Relaxed structures: P42/mnm MgF2(101) on F-43m CdSe(110)

4 cells of MgF2(101) on 4 of CdSe(110), with [1-1-1] along [1-1-2]; the film is strained by +4.7% and +0.1% in the plane and −1.6% along its normal. The learned potential PET-MAD placed the film on the substrate, for up to three pairs of terminations. DFT then relaxed up to 6 Å on each side of the interface, with the rest of the substrate held and the rest of the film rigid, and the same atoms of each slab alone.

The interface (44 Cd, 128 F, 64 Mg and 44 Se atoms), relaxed in r2SCAN+rVV10:
280
Lattice="4.3211 6.1109 0 -12.9632 6.1109 0 0 0 56" pbc="T T F"
Se -2.155 1.693 6.596
Se -10.797 7.804 6.596
Se -6.476 7.804 6.596
Se -2.155 7.804 6.596
Cd 0.005 0.479 7.328
Cd -8.637 6.59 7.328
Cd -4.316 6.59 7.328
Cd 0.005 6.59 7.328
Cd -6.477 3.071 8.821
Cd -2.156 3.071 8.821
Cd 2.165 3.071 8.821
Cd -6.477 9.182 8.821
Se -8.639 4.598 8.991
Se -4.318 4.598 8.991
Se 0.003 4.598 8.991
Se -8.639 10.708 8.991
Cd 0.005 0.041 11.147
Se -2.156 1.574 11.058
Cd -8.637 6.152 11.147
Cd -4.316 6.152 11.147
Cd 0.005 6.152 11.147
Se -10.798 7.685 11.058
Se -6.477 7.685 11.058
Se -2.156 7.685 11.058
Cd -6.482 3.055 13.253
Cd -2.16 3.055 13.253
Cd 2.16 3.055 13.253
Se -8.642 4.583 13.253
Se -4.321 4.583 13.253
Se 0 4.583 13.253
Cd -6.482 9.166 13.253
Se -8.642 10.694 13.253
Cd 0 0 15.413
Se -2.16 1.528 15.413
Cd -8.642 6.111 15.413
Cd -4.321 6.111 15.413
Cd 0 6.111 15.413
Se -10.803 7.639 15.413
Se -6.482 7.639 15.413
Se -2.16 7.639 15.413
Cd -6.482 3.055 17.574
Cd -2.16 3.055 17.574
Cd 2.16 3.055 17.574
Se -8.642 4.583 17.574
Se -4.321 4.583 17.574
Se 0 4.583 17.574
Cd -6.482 9.166 17.574
Se -8.642 10.694 17.574
Cd 0 0 19.734
Se -2.16 1.528 19.734
Cd -8.642 6.111 19.734
Cd -4.321 6.111 19.734
Cd 0 6.111 19.734
Se -10.803 7.639 19.734
Se -6.482 7.639 19.734
Se -2.16 7.639 19.734
Cd -6.482 3.055 21.895
Cd -2.16 3.055 21.895
Cd 2.16 3.055 21.895
Se -8.642 4.583 21.895
Se -4.321 4.583 21.895
Se 0 4.583 21.895
Cd -6.482 9.166 21.895
Se -8.642 10.694 21.895
Se -2.075 1.519 24.037
Cd -8.613 6.113 24.018
Cd -4.428 6.174 24.004
Cd 0.02 6.184 24.008
Se -10.77 7.649 24.019
Se -2.204 7.611 24.05
Se -6.541 7.736 24.14
Cd -8.563 12.174 24.077
Cd -2.06 3.249 26.023
Se -4.413 4.412 25.988
Cd 2.222 3.169 26.089
Se -8.661 4.46 26.106
Se 0.097 4.748 26.233
Cd -2.246 8.978 26.338
Se -8.593 10.81 26.352
Cd -6.514 9.136 26.476
Cd -8.656 6.454 27.738
Cd -0.118 0.659 28.012
Cd -4.218 5.914 28.058
Cd 0.1 6.55 28.173
Se -10.724 7.842 28.246
Se -2.224 2.121 28.39
Se -6.353 7.365 28.406
Se -2.242 7.594 28.557
F -4.391 4.925 30.258
F -0.574 0.384 30.418
F -7.066 3.966 30.425
F 0.864 6.169 30.419
F -1.657 5.156 30.48
F -8.301 8.331 30.559
F -5.62 9.658 30.571
F -11.229 7.952 31.019
Mg -2.151 1.448 31.091
Mg -5.416 3.332 31.094
Mg -6.5 7.975 31.102
Mg -3.139 6.193 31.16
Mg -8.594 4.666 31.299
Mg -0.056 4.664 31.325
Mg -11.937 6.228 31.436
Mg -9.785 9.121 31.369
F -3.599 2.702 31.769
F -4.639 7.349 31.806
F -0.782 2.888 31.867
F 1.811 4.289 31.943
F -7.281 6.147 31.916
F -1.838 7.642 31.873
F -10.061 5.81 31.976
F -8.376 10.592 31.974
F -5.436 4.186 32.871
F -2.878 5.4 32.944
F 2.467 6.882 32.932
F -0.1 5.635 33.005
F -6.553 8.698 32.966
F -3.913 9.969 33.024
F -9.402 8.431 33.144
F -12.058 7.001 33.211
Mg -3.698 3.663 33.63
Mg -0.514 2.112 33.711
Mg 1.694 5.181 33.716
Mg -6.909 5.254 33.669
Mg -1.549 6.77 33.677
Mg -4.773 8.241 33.654
Mg -8.017 9.758 33.734
Mg -10.186 6.691 33.762
F -1.937 3.241 34.416
F 0.868 3.462 34.408
F -5.571 6.551 34.414
F -3.005 7.812 34.441
F -0.189 8.085 34.399
F -6.655 11.078 34.438
F -8.394 6.273 34.475
F -9.486 10.875 34.464
F -6.627 4.348 35.44
F -3.843 4.604 35.413
F 1.549 6.134 35.441
F -4.928 9.173 35.437
F -0.234 1.328 35.52
F -1.254 5.891 35.459
F -10.347 7.626 35.495
F -7.735 8.926 35.498
Mg 1.172 2.639 36.2
Mg -2.07 4.167 36.199
Mg -5.309 5.695 36.2
Mg 3.332 5.694 36.199
Mg -8.551 7.222 36.199
Mg 0.092 7.223 36.2
Mg -3.15 8.75 36.199
Mg -6.389 10.278 36.2
F -2.895 2.454 36.932
F 2.506 3.981 36.932
F -9.377 5.509 36.932
F -3.975 7.037 36.932
F -0.294 3.701 36.95
F -6.776 6.757 36.95
F -1.375 8.284 36.95
F -7.856 11.34 36.95
F -2.205 5.096 37.934
F 3.196 6.623 37.934
F -8.687 8.151 37.934
F -3.286 9.679 37.934
F -5.004 4.816 37.955
F 0.398 6.344 37.955
F -11.485 7.872 37.955
F -6.084 9.399 37.955
Mg -2.59 1.575 38.687
Mg -5.832 3.103 38.685
Mg -9.072 4.63 38.687
Mg -0.431 4.63 38.685
Mg -12.314 6.158 38.685
Mg -3.67 6.158 38.687
Mg -6.912 7.686 38.685
Mg -10.152 9.214 38.687
F -4.057 2.637 39.437
F -1.256 2.917 39.418
F 1.344 4.165 39.437
F -10.539 5.692 39.437
F -7.738 5.972 39.418
F -5.137 7.22 39.437
F -2.337 7.5 39.418
F -8.818 10.556 39.418
F 0.514 0.976 40.42
F -5.968 4.031 40.42
F -3.365 5.28 40.441
F -0.567 5.559 40.42
F 2.036 6.807 40.441
F -9.847 8.335 40.441
F -7.048 8.614 40.42
F -4.445 9.863 40.441
Mg -0.952 2.039 41.173
Mg -4.194 3.566 41.172
Mg -7.433 5.094 41.173
Mg 1.208 5.094 41.172
Mg -10.675 6.621 41.172
Mg -2.032 6.622 41.173
Mg -5.274 8.149 41.172
Mg -8.513 9.677 41.173
F -2.418 3.1 41.923
F 0.382 3.38 41.905
F 2.983 4.628 41.923
F -8.9 6.156 41.923
F -6.099 6.436 41.905
F -3.499 7.684 41.923
F -0.698 7.964 41.905
F -7.18 11.019 41.905
F -0.646 1.16 42.928
F -7.128 4.215 42.928
F -4.329 4.495 42.907
F -1.726 5.743 42.928
F 1.072 6.022 42.907
F -10.811 7.55 42.907
F -8.208 8.799 42.928
F -5.41 9.078 42.907
Mg 0.687 2.502 43.659
Mg -2.555 4.029 43.658
Mg -5.794 5.558 43.659
Mg 2.846 5.557 43.658
Mg -9.037 7.085 43.658
Mg -0.393 7.085 43.659
Mg -3.635 8.613 43.658
Mg -6.875 10.141 43.659
F -3.381 2.316 44.391
F -0.78 3.564 44.41
F 2.021 3.844 44.391
F -9.862 5.372 44.391
F -7.261 6.619 44.41
F -4.461 6.899 44.391
F -1.86 8.147 44.41
F -8.342 11.203 44.41
F 0.972 1.644 45.432
F -5.509 4.699 45.432
F -2.7 4.965 45.402
F -0.108 6.227 45.432
F 2.701 6.493 45.402
F -9.182 8.021 45.402
F -6.59 9.283 45.432
F -3.78 9.548 45.402
Mg -6.33 3.011 46.157
Mg -0.929 4.539 46.157
Mg -4.161 6.021 46.161
Mg -12.812 6.067 46.157
Mg 1.24 7.548 46.161
Mg -7.411 7.595 46.157
Mg -10.643 9.076 46.161
Mg -5.241 10.604 46.161
F -4.547 2.54 46.846
F -1.754 2.817 46.829
F 0.854 4.067 46.846
F -11.029 5.595 46.846
F -8.236 5.872 46.829
F -5.628 7.123 46.846
F -2.835 7.4 46.829
F -9.316 10.456 46.829
F 0.037 0.894 47.973
F -6.444 3.95 47.973
F -3.843 5.184 47.982
F -1.043 5.477 47.973
F 1.558 6.711 47.982
F -10.325 8.239 47.982
F -7.524 8.533 47.973
F -4.924 9.767 47.982
Mg -1.413 2.117 48.61
Mg -4.6 3.364 48.613
Mg 0.801 4.891 48.613
Mg -7.895 5.172 48.61
Mg -11.082 6.419 48.613
Mg -2.493 6.7 48.61
Mg -5.68 7.947 48.613
Mg -8.975 9.755 48.61
F -0.138 3.344 49.324
F -6.619 6.399 49.324
F -1.218 7.927 49.324
F -7.7 10.983 49.324
F -2.937 2.944 49.411
F 2.464 4.472 49.411
F -9.419 6 49.411
F -4.018 7.527 49.411

The strained slab of P42/mnm MgF2(101) alone (128 F and 64 Mg atoms), relaxed in r2SCAN+rVV10:
192
Lattice="4.3211 6.1109 0 -12.9632 6.1109 0 0 0 32" pbc="T T F"
F -0.622 0.652 6.526
F -7.104 3.707 6.527
F -1.703 5.235 6.527
F -8.184 8.291 6.527
F -4.511 4.847 6.611
F 0.89 6.375 6.61
F -10.992 7.902 6.61
F -5.592 9.431 6.611
Mg -2.145 1.482 7.315
Mg -5.437 3.293 7.311
Mg -8.627 4.538 7.316
Mg -0.035 4.821 7.311
Mg -3.226 6.065 7.316
Mg -11.918 6.348 7.311
Mg -6.517 7.876 7.311
Mg -9.707 9.121 7.316
F -0.791 3.004 7.95
F -7.272 6.059 7.949
F -1.87 7.586 7.949
F -8.351 10.641 7.949
F -3.588 2.709 7.956
F 1.813 4.237 7.956
F -10.07 5.764 7.957
F -4.669 7.292 7.957
F -5.486 4.112 9.081
F -2.882 5.371 9.099
F -0.084 5.639 9.082
F 2.52 6.899 9.099
F -11.967 7.167 9.081
F -9.363 8.426 9.099
F -6.566 8.695 9.081
F -3.962 9.954 9.099
Mg -0.468 2.166 9.762
Mg -3.698 3.642 9.765
Mg -6.949 5.222 9.762
Mg 1.703 5.17 9.765
Mg -10.18 6.698 9.765
Mg -1.548 6.75 9.762
Mg -4.779 8.225 9.765
Mg -8.03 9.805 9.762
F -1.925 3.228 10.521
F 0.884 3.483 10.492
F -8.407 6.283 10.521
F -5.597 6.537 10.491
F -3.006 7.811 10.521
F -0.196 8.065 10.491
F -9.488 10.866 10.522
F -6.677 11.121 10.491
F -0.184 1.303 11.543
F -6.665 4.358 11.542
F -3.857 4.592 11.516
F -1.263 5.886 11.542
F 1.545 6.119 11.516
F -10.338 7.647 11.516
F -7.745 8.942 11.542
F -4.937 9.175 11.516
Mg 1.167 2.64 12.271
Mg -2.075 4.167 12.269
Mg -5.314 5.695 12.271
Mg 3.326 5.695 12.269
Mg -8.556 7.223 12.269
Mg 0.087 7.223 12.271
Mg -3.155 8.75 12.269
Mg -6.395 10.278 12.271
F -2.9 2.454 13.002
F -0.3 3.702 13.021
F 2.501 3.982 13.002
F -9.382 5.509 13.002
F -6.781 6.757 13.021
F -3.981 7.037 13.002
F -1.38 8.285 13.021
F -7.862 11.34 13.021
F -5.009 4.817 14.025
F -2.211 5.096 14.004
F 0.392 6.344 14.025
F 3.191 6.624 14.004
F -11.491 7.872 14.025
F -8.692 8.151 14.004
F -6.089 9.4 14.025
F -3.291 9.679 14.004
Mg -2.595 1.576 14.757
Mg -5.838 3.103 14.756
Mg -9.077 4.631 14.757
Mg -0.436 4.631 14.756
Mg -12.319 6.158 14.756
Mg -3.676 6.159 14.757
Mg -6.918 7.686 14.756
Mg -10.157 9.214 14.757
F -4.062 2.637 15.507
F -1.262 2.917 15.489
F 1.339 4.165 15.507
F -10.544 5.693 15.507
F -7.743 5.973 15.489
F -5.143 7.221 15.507
F -2.342 7.501 15.489
F -8.824 10.556 15.489
F 0.508 0.976 16.491
F -5.973 4.032 16.491
F -3.37 5.28 16.512
F -0.572 5.559 16.491
F 2.031 6.808 16.512
F -9.852 8.335 16.512
F -7.053 8.615 16.491
F -4.45 9.863 16.512
Mg -0.957 2.039 17.243
Mg -4.199 3.567 17.242
Mg -7.439 5.095 17.243
Mg 1.202 5.094 17.242
Mg -10.681 6.622 17.242
Mg -2.037 6.622 17.243
Mg -5.279 8.15 17.242
Mg -8.519 9.678 17.243
F -2.424 3.101 17.994
F 0.377 3.381 17.975
F 2.978 4.629 17.994
F -8.905 6.156 17.994
F -6.105 6.436 17.975
F -3.504 7.684 17.994
F -0.703 7.964 17.975
F -7.185 11.02 17.975
F -0.651 1.16 18.998
F -7.133 4.216 18.998
F -4.335 4.495 18.977
F -1.732 5.744 18.998
F 1.067 6.023 18.977
F -10.816 7.551 18.977
F -8.213 8.799 18.998
F -5.415 9.078 18.977
Mg 0.682 2.503 19.73
Mg -2.56 4.03 19.729
Mg -5.8 5.558 19.73
Mg 2.841 5.558 19.729
Mg -9.042 7.085 19.729
Mg -0.398 7.086 19.73
Mg -3.64 8.613 19.729
Mg -6.88 10.141 19.73
F -3.386 2.317 20.462
F -0.785 3.564 20.48
F 2.015 3.844 20.462
F -9.867 5.372 20.462
F -7.267 6.62 20.48
F -4.466 6.9 20.462
F -1.865 8.148 20.48
F -8.347 11.203 20.48
F 0.967 1.645 21.502
F -5.515 4.7 21.502
F -2.705 4.965 21.472
F -0.113 6.228 21.502
F 2.696 6.493 21.472
F -9.187 8.021 21.472
F -6.595 9.283 21.502
F -3.786 9.549 21.472
Mg -6.336 3.012 22.227
Mg -0.934 4.54 22.227
Mg -4.166 6.021 22.231
Mg -12.817 6.067 22.227
Mg 1.235 7.549 22.231
Mg -7.416 7.595 22.227
Mg -10.648 9.077 22.231
Mg -5.247 10.604 22.231
F -4.553 2.54 22.917
F -1.76 2.817 22.899
F 0.849 4.068 22.917
F -11.034 5.596 22.917
F -8.241 5.873 22.899
F -5.633 7.123 22.917
F -2.84 7.401 22.899
F -9.322 10.456 22.899
F 0.032 0.895 24.043
F -6.449 3.95 24.043
F -1.048 5.478 24.043
F -7.53 8.533 24.043
F -3.849 5.184 24.052
F 1.553 6.712 24.052
F -10.33 8.24 24.052
F -4.929 9.767 24.052
Mg -1.418 2.117 24.681
Mg -4.605 3.364 24.683
Mg 0.796 4.892 24.683
Mg -7.9 5.173 24.681
Mg -11.087 6.42 24.683
Mg -2.499 6.7 24.681
Mg -5.686 7.947 24.683
Mg -8.98 9.756 24.681
F -0.143 3.344 25.394
F -6.625 6.4 25.394
F -1.223 7.928 25.394
F -7.705 10.983 25.394
F -2.943 2.945 25.481
F 2.459 4.473 25.481
F -9.424 6 25.481
F -4.023 7.528 25.481
